Relaxed crystal structures

YIr3P (I4mm), relaxed in r2SCAN:
{"group": "I4mm", "cell": {"a": 3.961, "c": 10.559}, "sites": [["Y", "2a", 0, 0, 0], ["Ir", "2a", 0, 0, 0.4148], ["Ir", "4b", 0, 0.5, 0.2415], ["P", "2a", 0, 0, 0.6245]]}

YIr3P (P4/nmm), relaxed in r2SCAN:
{"group": "P4/nmm", "origin": 1, "cell": {"a": 5.661, "c": 5.199}, "sites": [["Y", "2a", 0, 0, 0], ["Ir", "4e", 0.25, 0.25, 0.5], ["Ir", "2c", 0, 0.5, 0.1598], ["P", "2c", 0, 0.5, 0.7409]]}

YNi4P2 (P42/mnm), relaxed in PBEsol:
{"group": "P4_2/mnm", "cell": {"a": 7.008, "c": 3.563}, "sites": [["Y", "2a", 0, 0, 0], ["Ni", "8i", 0.1625, 0.585, 0], ["P", "4f", 0.2795, 0.2795, 0]]}

YIr2P (I41/amd), relaxed in r2SCAN:
{"group": "I4_1/amd", "origin": 2, "cell": {"a": 3.966, "c": 35.092}, "sites": [["Y", "8e", 0, 0.25, 0.0503], ["Ir", "4a", 0, 0.75, 0.125], ["Ir", "4b", 0, 0.25, 0.375], ["Ir", "8e", 0, 0.25, 0.2272], ["P", "8e", 0, 0.25, 0.1633]]}

Y3Rh7P4 (C2/m), relaxed in r2SCAN:
{"group": "C2/m", "cell": {"a": 14.892, "b": 3.928, "c": 9.132, "beta": 124.62}, "sites": [["Y", "2a", 0, 0, 0], ["Y", "4i", 0.3297, 0, 0.3327], ["Rh", "2c", 0, 0, 0.5], ["Rh", "4i", 0.1686, 0, 0.4195], ["Rh", "4i", 0.3012, 0, 0.9518], ["Rh", "4i", 0.4938, 0, 0.7314], ["P", "4i", 0.1091, 0, 0.8258], ["P", "4i", 0.3329, 0, 0.7244]]}

YCo6P4 (P-6m2), relaxed in r2SCAN:
{"group": "P-6m2", "cell": {"a": 6.495, "c": 3.528}, "sites": [["Y", "1a", 0, 0, 0], ["Co", "3j", 0.533, 0.467, 0], ["Co", "3k", 0.203, 0.797, 0.5], ["P", "1c", "1/3", "2/3", 0], ["P", "3k", 0.8098, 0.1902, 0.5]]}
